Relaxed structures: Fm-3m Al(100) on C2/c Lu2SiO5(10-1)

10 cells of Al(100) on 1 of Lu2SiO5(10-1), with [01-3] along [010]; the film is strained by +4.4% and −2.6% in the plane and −0.6% along its normal. The learned potential PET-MAD placed the film on the substrate, for up to three pairs of terminations. DFT then relaxed up to 6 Å on each side of the interface, with the rest of the substrate held and the rest of the film rigid, and the same atoms of each slab alone.

The interface (Al60Lu32O80Si16), relaxed in r2SCAN+rVV10:
188
Lattice="6.5639 0 0 0 12.253 0 0 0 44.8" pbc="T T F"
O 0.461 9.154 6.845
O 2.829 3.029 6.856
O 1.713 0.48 7.004
O 1.578 6.607 7.005
Lu 1.611 4.588 7.582
Lu 1.675 10.714 7.582
Si 2.514 1.693 7.702
Si 0.772 7.82 7.696
O 6.145 4.114 7.804
O 3.705 10.239 7.806
O 3.861 1.162 8.504
O 5.988 7.288 8.496
Lu 5.845 2.132 8.561
Lu 4.001 8.257 8.561
O 1.479 2.293 8.874
O 1.802 8.423 8.873
O 3.683 6.1 9.234
O 6.165 12.227 9.232
Lu 5.706 5.306 9.558
Lu 4.143 11.431 9.56
O 1.338 5.066 9.744
O 1.948 11.191 9.745
O 5.825 3.161 10.38
Si 2.68 5.697 10.445
O 4.019 9.286 10.381
Si 0.605 11.823 10.443
Lu 1.616 2.904 10.953
Lu 1.667 9.032 10.951
O 3.259 4.393 11.204
O 0.022 10.518 11.201
O 0.929 0.799 11.413
O 2.354 6.926 11.412
O 5.606 5.614 11.842
O 4.241 11.74 11.843
O 3.314 1.993 12.122
O 6.532 8.121 12.123
Lu 4.964 3.484 12.331
Lu 4.882 9.611 12.331
O 0.643 3.15 12.823
O 2.638 9.276 12.823
Si 3.89 0.679 12.876
Si 5.956 6.806 12.876
Lu 0.818 1.051 13.582
Lu 2.464 7.177 13.582
O 5.199 1.282 13.663
O 4.647 7.409 13.663
O 2.813 0.205 13.994
O 0.469 6.331 13.994
O 2.813 5.099 14.221
O 0.469 11.226 14.221
O 5.199 4.022 14.552
Lu 0.818 4.253 14.633
O 4.647 10.148 14.552
Lu 2.464 10.38 14.633
Si 3.89 4.625 15.339
Si 5.956 10.751 15.339
O 0.643 2.154 15.392
O 2.638 8.281 15.392
Lu 4.964 1.82 15.883
Lu 4.882 7.946 15.883
O 3.32 3.302 16.091
O 6.526 9.429 16.091
O 4.265 5.84 16.332
O 5.581 11.967 16.332
O 0.983 4.529 16.815
O 2.299 10.656 16.815
O 3.244 0.941 17.056
O 0.038 7.067 17.056
Lu 1.6 2.423 17.264
Lu 1.682 8.55 17.264
O 5.92 2.089 17.755
Si 0.608 5.745 17.808
O 3.926 8.215 17.755
Si 2.674 11.871 17.808
Lu 4.1 6.117 18.514
Lu 5.746 12.243 18.514
O 1.365 0.222 18.595
O 1.917 6.348 18.595
O 6.095 5.27 18.926
O 3.751 11.397 18.926
O 3.751 4.038 19.153
O 6.095 10.165 19.153
O 1.365 2.961 19.484
O 1.917 9.087 19.484
Lu 5.746 3.192 19.566
Lu 4.1 9.319 19.566
O 5.92 1.093 20.324
Si 2.674 3.564 20.271
O 3.926 7.22 20.324
Si 0.608 9.69 20.271
Lu 1.578 0.764 20.847
Lu 1.678 6.907 20.821
O 3.227 2.241 21.041
O 0.008 8.369 21.007
O 2.302 4.793 21.246
O 0.972 10.893 21.303
O 5.578 3.449 21.711
O 4.169 9.56 21.75
O 6.557 5.993 22.014
O 3.282 12.12 22.006
Lu 4.958 1.334 22.156
Lu 4.848 7.453 22.181
Si 5.916 4.668 22.705
O 2.581 7.235 22.708
Si 3.9 10.801 22.722
O 0.718 1.074 22.793
Lu 2.345 5.09 23.44
O 4.564 5.3 23.383
O 5.285 11.416 23.356
Lu 0.896 11.25 23.534
O 0.381 4.175 23.858
O 2.956 10.469 24.024
O 0.542 9.168 24.168
O 5.099 1.852 24.257
O 2.731 3.066 24.347
O 4.669 8.035 24.326
Lu 2.467 8.204 24.626
Lu 0.722 2.171 24.653
Si 4.014 2.617 25.212
O 2.689 6.197 25.151
Si 5.952 8.618 25.169
O 0.389 0.087 25.395
Lu 4.789 11.884 25.487
Lu 4.696 5.936 25.576
O 6.511 7.239 25.85
O 4.801 3.809 25.971
O 5.418 9.861 26.066
O 3.649 1.386 26.215
Al 0.456 0.238 27.387
Al 0.157 6.515 27.739
Al 5.358 4.014 27.844
Al 1.277 2.783 27.909
Al 5.409 10.129 27.939
Al 4.147 1.324 28.023
Al 2.604 5.205 28.003
Al 1.564 8.864 28.04
Al 2.818 11.192 28.028
Al 3.982 7.588 28.08
Al 2.045 0.896 29.805
Al 6.04 2.047 29.837
Al 3.399 3.301 29.791
Al 6.05 8.206 29.843
Al 0.744 10.73 29.846
Al 0.741 4.546 29.934
Al 4.72 5.742 29.918
Al 2.06 6.985 29.966
Al 3.436 9.448 29.985
Al 4.732 11.88 30.005
Al 4.023 1.5 31.849
Al 0.134 0.27 31.886
Al 1.433 2.705 31.869
Al 5.373 3.899 31.858
Al 2.76 5.121 31.879
Al 0.116 6.399 31.894
Al 4.068 7.58 31.899
Al 1.429 8.866 31.876
Al 5.417 10.033 31.89
Al 2.741 11.306 31.889
Al 2.089 0.866 33.867
Al 6.028 2.091 33.867
Al 3.402 3.316 33.867
Al 0.777 4.542 33.867
Al 4.715 5.767 33.867
Al 2.089 6.992 33.867
Al 6.028 8.217 33.867
Al 3.402 9.443 33.867
Al 0.777 10.668 33.867
Al 4.715 11.893 33.867
Al 0.119 0.252 35.865
Al 4.057 1.477 35.865
Al 1.432 2.703 35.865
Al 5.37 3.928 35.865
Al 2.744 5.153 35.865
Al 0.119 6.379 35.865
Al 4.057 7.604 35.865
Al 1.432 8.829 35.865
Al 5.37 10.055 35.865
Al 2.744 11.28 35.865
Al 2.091 0.864 37.888
Al 6.03 2.089 37.888
Al 3.404 3.315 37.888
Al 0.779 4.54 37.888
Al 4.717 5.765 37.888
Al 2.091 6.991 37.888
Al 6.03 8.216 37.888
Al 3.404 9.441 37.888
Al 0.779 10.666 37.888
Al 4.717 11.892 37.888

The strained slab of Fm-3m Al(100) alone (Al60), relaxed in r2SCAN+rVV10:
60
Lattice="6.5639 0 0 0 12.253 0 0 0 24" pbc="T T F"
Al 0.143 0.248 7.037
Al 4.08 1.473 7.037
Al 1.455 2.698 7.037
Al 5.393 3.924 7.037
Al 2.768 5.149 7.037
Al 0.142 6.374 7.037
Al 4.08 7.599 7.037
Al 1.455 8.825 7.037
Al 5.394 10.05 7.037
Al 2.768 11.275 7.037
Al 2.112 0.861 9.024
Al 6.05 2.086 9.024
Al 3.424 3.311 9.024
Al 0.799 4.537 9.024
Al 4.737 5.762 9.024
Al 2.112 6.987 9.024
Al 6.05 8.212 9.024
Al 3.425 9.438 9.024
Al 0.799 10.663 9.024
Al 4.737 11.888 9.024
Al 0.142 0.248 11.011
Al 4.081 1.474 11.011
Al 1.455 2.699 11.011
Al 5.393 3.924 11.011
Al 2.768 5.15 11.011
Al 0.142 6.375 11.011
Al 4.081 7.6 11.011
Al 1.455 8.826 11.011
Al 5.393 10.051 11.011
Al 2.768 11.276 11.011
Al 2.111 0.862 13.003
Al 6.049 2.087 13.003
Al 3.424 3.312 13.003
Al 0.798 4.538 13.003
Al 4.737 5.763 13.003
Al 2.111 6.988 13.003
Al 6.049 8.214 13.003
Al 3.424 9.439 13.003
Al 0.798 10.664 13.003
Al 4.737 11.889 13.003
Al 0.141 0.248 15.002
Al 4.079 1.474 15.002
Al 1.453 2.699 15.002
Al 5.392 3.924 15.002
Al 2.766 5.149 15.002
Al 0.141 6.375 15.002
Al 4.079 7.6 15.002
Al 1.453 8.825 15.002
Al 5.392 10.051 15.002
Al 2.766 11.276 15.002
Al 2.113 0.86 17.024
Al 6.051 2.086 17.024
Al 3.426 3.311 17.024
Al 0.8 4.536 17.024
Al 4.739 5.761 17.024
Al 2.113 6.987 17.024
Al 6.051 8.212 17.024
Al 3.426 9.437 17.024
Al 0.8 10.663 17.024
Al 4.739 11.888 17.024
